Relaxed structures: P4mm BaTiO3(100) on P-4m2 AlInAs2(100) [zincblende (110)]

3 cells of BaTiO3(100) on 2 of AlInAs2(100), with [001] along [010]; the film is strained by +2.5% and −1.1% in the plane and −0.1% along its normal. The learned potential PET-MAD placed the film on the substrate, for up to three pairs of terminations. DFT then relaxed up to 6 Å on each side of the interface, with the rest of the substrate held and the rest of the film rigid, and the same atoms of each slab alone.

The strained slab of P4mm BaTiO3(100) alone (15 Ba, 45 O and 15 Ti atoms), relaxed in r2SCAN+rVV10:
75
Lattice="4.1398 0 0 0 11.7964 0 0 0 32" pbc="T T F"
O 1.965 0.254 7.149
O 4.115 2.188 7.09
O 1.965 4.186 7.149
O 4.115 6.12 7.09
O 1.965 8.118 7.149
O 4.115 10.052 7.09
Ti 0.2 0.32 7.233
Ti 0.2 4.252 7.233
Ti 0.2 8.184 7.233
Ba 2.191 2.252 9.018
Ba 2.191 6.184 9.018
Ba 2.191 10.116 9.018
O 0.033 0.258 9.101
O 0.033 4.19 9.101
O 0.033 8.122 9.101
Ti 0.213 0.321 11.102
O 2.027 0.275 11.088
O 0.025 2.217 11.085
O 2.027 4.207 11.088
Ti 0.213 4.253 11.102
O 0.025 6.149 11.085
O 2.027 8.139 11.088
Ti 0.213 8.185 11.102
O 0.025 10.081 11.085
O 0.041 0.26 13.063
Ba 2.203 2.258 13.062
O 0.041 4.192 13.063
Ba 2.203 6.191 13.062
O 0.041 8.124 13.063
Ba 2.203 10.123 13.062
Ti 0.207 0.329 15.048
O 2.033 0.254 15.049
O 0.029 2.211 15.049
O 2.033 4.186 15.049
Ti 0.207 4.261 15.048
O 0.029 6.143 15.049
O 2.033 8.118 15.049
Ti 0.207 8.194 15.048
O 0.029 10.075 15.049
O 0.041 0.26 17.036
Ba 2.203 2.258 17.035
O 0.041 4.192 17.036
Ba 2.203 6.191 17.035
O 0.041 8.124 17.036
Ba 2.203 10.123 17.035
Ti 0.207 0.329 19.022
O 2.033 0.254 19.023
O 0.029 2.211 19.023
O 2.033 4.186 19.023
Ti 0.207 4.261 19.022
O 0.029 6.143 19.023
O 2.033 8.118 19.023
Ti 0.207 8.194 19.022
O 0.029 10.075 19.023
O 0.038 0.263 20.989
Ba 2.204 2.252 20.981
O 0.038 4.195 20.989
Ba 2.204 6.184 20.981
O 0.038 8.127 20.989
Ba 2.204 10.116 20.981
Ti 0.191 0.284 23.027
O 2.061 0.275 23.026
O 0.039 2.234 23.001
Ti 0.191 4.216 23.027
O 2.061 4.207 23.026
O 0.039 6.166 23.001
Ti 0.191 8.149 23.027
O 2.061 8.139 23.026
O 0.039 10.098 23.001
O 0.025 0.267 24.915
Ba 2.218 2.245 24.868
O 0.025 4.199 24.915
Ba 2.218 6.177 24.868
O 0.025 8.131 24.915
Ba 2.218 10.109 24.868

The interface (12 Al, 24 As, 15 Ba, 12 In, 45 O and 15 Ti atoms), relaxed in r2SCAN+rVV10:
123
Lattice="4.1398 0 0 0 11.7964 0 0 0 57.6" pbc="T T F"
As 4.136 1.471 7.142
As 4.136 7.369 7.142
Al 2.066 2.555 7.885
Al 2.066 8.454 7.885
In 0.002 0.035 9.373
In 0.002 5.933 9.373
As 2.07 4.321 9.552
As 2.07 10.22 9.552
As 0 1.577 11.539
As 0 7.475 11.539
Al 2.07 2.933 11.594
Al 2.07 8.831 11.594
In 0 0 13.637
As 2.07 4.297 13.637
In 0 5.898 13.637
As 2.07 10.195 13.637
As 0 1.601 15.707
Al 2.07 2.949 15.707
As 0 7.499 15.707
Al 2.07 8.847 15.707
In 0 0 17.777
As 2.07 4.297 17.777
In 0 5.898 17.777
As 2.07 10.195 17.777
As 0 1.601 19.847
Al 2.07 2.949 19.847
As 0 7.499 19.847
Al 2.07 8.847 19.847
In 0 0 21.917
As 2.07 4.297 21.917
In 0 5.898 21.917
As 2.07 10.195 21.917
As 0 1.601 23.986
Al 2.07 2.949 23.986
As 0 7.499 23.986
Al 2.07 8.847 23.986
As 2.06 4.413 25.962
In 4.137 11.743 26.035
In 4.13 5.996 26.138
As 2.067 10.127 26.088
As 4.132 1.748 27.961
Al 2.064 3.066 27.98
Al 2.061 8.784 28.198
As 4.133 7.416 28.377
In 4.067 11.77 29.794
As 1.996 10.316 30.091
As 2.077 3.994 30.212
In 0.013 5.554 30.348
O 4.109 6.555 32.369
O 2.092 0.791 32.568
Ti 2.295 2.628 32.683
O 4.061 2.73 32.682
Ti 2.306 10.445 32.718
O 4.069 10.546 32.72
Ti 2.243 6.588 32.831
O 2.107 8.571 32.756
O 2.08 4.778 32.875
Ba 0.139 0.721 34.554
Ba 0.116 4.609 34.628
Ba 0.141 8.611 34.628
O 2.108 2.685 34.659
O 2.17 6.694 34.657
O 2.096 10.589 34.666
O 2.104 0.745 36.648
Ti 2.285 2.65 36.623
O 4.107 2.698 36.634
O 2.108 4.699 36.633
O 4.12 6.635 36.642
O 2.106 8.61 36.648
Ti 2.288 10.544 36.637
O 4.108 10.56 36.632
Ti 2.3 6.603 36.693
Ba 0.145 0.717 38.619
O 2.122 2.716 38.62
Ba 0.145 4.649 38.619
O 2.122 6.648 38.62
Ba 0.145 8.582 38.619
O 2.122 10.58 38.62
O 2.11 0.765 40.606
Ti 2.289 2.646 40.605
O 4.115 2.722 40.606
O 2.11 4.697 40.606
Ti 2.289 6.579 40.605
O 4.115 6.654 40.606
O 2.11 8.629 40.606
Ti 2.289 10.511 40.605
O 4.115 10.586 40.606
Ba 0.145 0.717 42.592
O 2.122 2.716 42.593
Ba 0.145 4.649 42.592
O 2.122 6.648 42.593
Ba 0.145 8.582 42.592
O 2.122 10.58 42.593
O 2.11 0.765 44.58
Ti 2.289 2.646 44.579
O 4.115 2.722 44.58
O 2.11 4.697 44.58
Ti 2.289 6.579 44.579
O 4.115 6.654 44.58
O 2.11 8.629 44.58
Ti 2.289 10.511 44.579
O 4.115 10.586 44.58
Ba 0.145 0.724 46.538
O 2.119 2.713 46.546
Ba 0.145 4.656 46.538
O 2.119 6.645 46.546
Ba 0.145 8.588 46.538
O 2.119 10.577 46.546
O 2.121 0.742 48.558
O 0.002 2.701 48.583
Ti 2.272 2.692 48.584
O 2.121 4.674 48.558
O 0.002 6.634 48.583
Ti 2.272 6.624 48.584
O 2.121 8.606 48.558
O 0.002 10.566 48.583
Ti 2.272 10.556 48.584
Ba 0.159 0.731 50.425
Ba 0.159 4.663 50.425
Ba 0.159 8.595 50.425
O 2.106 2.709 50.472
O 2.106 6.641 50.472
O 2.106 10.573 50.472

The interface (12 Al, 24 As, 15 Ba, 12 In, 45 O and 15 Ti atoms), relaxed in r2SCAN+rVV10:
123
Lattice="4.1398 0 0 0 11.7964 0 0 0 57.6" pbc="T T F"
As 2.068 4.077 6.643
As 2.068 9.975 6.643
In 4.138 5.458 7.298
In 4.138 11.357 7.298
Al 2.072 2.947 8.825
Al 2.072 8.846 8.825
As 0.001 1.599 8.889
As 0.001 7.498 8.889
As 2.074 4.267 10.947
As 2.074 10.165 10.947
In 0.004 5.884 10.985
In 0.004 11.782 10.985
As 0 1.601 13.03
Al 2.07 2.949 13.03
As 0 7.499 13.03
Al 2.07 8.847 13.03
In 0 0 15.1
As 2.07 4.297 15.1
In 0 5.898 15.1
As 2.07 10.195 15.1
As 0 1.601 17.17
Al 2.07 2.949 17.17
As 0 7.499 17.17
Al 2.07 8.847 17.17
In 0 0 19.24
As 2.07 4.297 19.24
In 0 5.898 19.24
As 2.07 10.195 19.24
As 0 1.601 21.31
Al 2.07 2.949 21.31
As 0 7.499 21.31
Al 2.07 8.847 21.31
In 0 0 23.38
As 2.07 4.297 23.38
In 0 5.898 23.38
As 2.07 10.195 23.38
Al 2.066 2.933 25.428
Al 2.066 8.838 25.43
As 4.136 1.565 25.487
As 4.136 7.48 25.478
As 2.063 4.342 27.467
As 2.062 10.187 27.503
In 4.132 0.004 27.631
In 4.133 5.947 27.632
Al 2.058 2.584 29.14
Al 2.061 8.395 29.16
As 4.128 1.492 29.811
As 4.13 7.31 29.914
O 2.012 3.031 33.098
Ba 0.057 4.996 33.121
O 2.012 6.955 33.134
O 2.014 10.85 33.138
Ba 0.051 1.025 33.177
Ba 0.051 8.91 33.17
O 2.022 1.049 35.036
Ti 2.174 3.017 34.989
O 4.036 3.02 35.007
O 2.013 4.978 35.037
Ti 2.171 6.938 35.008
O 4.039 6.938 35.023
Ti 2.171 10.865 35.017
O 4.039 10.866 35.038
O 2.018 8.907 35.063
Ba 0.038 1.04 37.049
O 2.02 3.019 37.048
Ba 0.038 4.963 37.048
O 2.017 6.946 37.059
Ba 0.037 8.894 37.057
O 2.016 10.887 37.059
O 2.006 1.072 39.016
Ti 2.184 2.953 39.015
O 4.011 3.029 39.016
O 2.006 5.004 39.016
Ti 2.184 6.885 39.015
O 4.011 6.961 39.016
O 2.006 8.936 39.016
Ti 2.184 10.818 39.015
O 4.011 10.893 39.016
Ba 0.04 1.024 41.002
O 2.018 3.023 41.003
Ba 0.04 4.956 41.002
O 2.018 6.955 41.003
Ba 0.04 8.889 41.002
O 2.018 10.887 41.003
O 2.006 1.072 42.99
Ti 2.184 2.953 42.989
O 4.011 3.029 42.99
O 2.006 5.004 42.99
Ti 2.184 6.885 42.989
O 4.011 6.961 42.99
O 2.006 8.936 42.99
Ti 2.184 10.818 42.989
O 4.011 10.893 42.99
Ba 0.04 1.024 44.976
O 2.018 3.023 44.977
Ba 0.04 4.956 44.976
O 2.018 6.955 44.977
Ba 0.04 8.889 44.976
O 2.018 10.887 44.977
Ti 2.186 2.953 46.942
Ti 2.186 6.885 46.942
Ti 2.186 10.817 46.942
O 2.002 1.068 46.957
O 4.006 3.014 46.954
O 2.002 5 46.957
O 4.006 6.946 46.954
O 2.002 8.932 46.957
O 4.006 10.879 46.954
O 2.006 3.026 48.926
O 2.006 6.958 48.926
O 2.006 10.89 48.926
Ba 0.029 1.023 48.998
Ba 0.029 4.955 48.998
Ba 0.029 8.888 48.998
Ti 2.192 2.954 50.806
Ti 2.192 6.886 50.806
Ti 2.192 10.818 50.806
O 3.954 3.032 50.889
O 3.954 6.964 50.889
O 3.954 10.896 50.889
O 1.944 1.098 50.952
O 1.944 5.03 50.952
O 1.944 8.962 50.952

The strained slab of P4mm BaTiO3(100) alone (15 Ba, 45 O and 15 Ti atoms), relaxed in r2SCAN+rVV10:
75
Lattice="4.1398 0 0 0 11.7964 0 0 0 32" pbc="T T F"
Ba 0.05 1.036 7.131
O 2.006 3.01 7.08
Ba 0.05 4.968 7.13
O 2.006 6.942 7.08
Ba 0.05 8.9 7.131
O 2.006 10.874 7.08
O 2.013 1.043 8.999
Ti 2.167 2.999 8.972
O 4.034 3.005 8.978
O 2.013 4.975 9
Ti 2.168 6.931 8.972
O 4.034 6.937 8.978
O 2.013 8.907 8.999
Ti 2.167 10.863 8.972
O 4.034 10.869 8.978
Ba 0.034 1.029 11.02
O 2.015 3.014 11.004
Ba 0.034 4.961 11.021
O 2.015 6.947 11.004
Ba 0.034 8.893 11.021
O 2.015 10.879 11.004
O 2.002 1.068 12.978
Ti 2.181 2.95 12.977
O 4.007 3.025 12.978
O 2.002 5 12.978
Ti 2.181 6.882 12.977
O 4.007 6.957 12.978
O 2.002 8.932 12.978
Ti 2.181 10.814 12.977
O 4.007 10.889 12.978
Ba 0.037 1.02 14.964
O 2.014 3.019 14.965
Ba 0.037 4.953 14.964
O 2.014 6.951 14.965
Ba 0.037 8.885 14.964
O 2.014 10.883 14.965
O 2.002 1.068 16.951
Ti 2.181 2.95 16.95
O 4.007 3.025 16.951
O 2.002 5 16.951
Ti 2.181 6.882 16.95
O 4.007 6.957 16.951
O 2.002 8.932 16.951
Ti 2.181 10.814 16.95
O 4.007 10.889 16.951
Ba 0.037 1.02 18.937
O 2.014 3.019 18.938
Ba 0.037 4.953 18.937
O 2.014 6.951 18.938
Ba 0.037 8.885 18.937
O 2.014 10.883 18.938
O 1.998 1.064 20.919
Ti 2.183 2.949 20.904
O 4.003 3.01 20.915
O 1.998 4.996 20.919
Ti 2.183 6.881 20.904
O 4.003 6.943 20.915
O 1.998 8.928 20.919
Ti 2.183 10.813 20.904
O 4.003 10.875 20.915
O 2.003 3.022 22.887
O 2.003 6.954 22.887
O 2.003 10.886 22.887
Ba 0.025 1.02 22.959
Ba 0.025 4.952 22.959
Ba 0.025 8.884 22.959
Ti 2.189 2.95 24.768
Ti 2.189 6.882 24.768
Ti 2.189 10.814 24.768
O 1.94 1.094 24.914
O 3.95 3.028 24.851
O 1.94 5.026 24.914
O 3.95 6.96 24.851
O 1.94 8.958 24.914
O 3.95 10.892 24.851
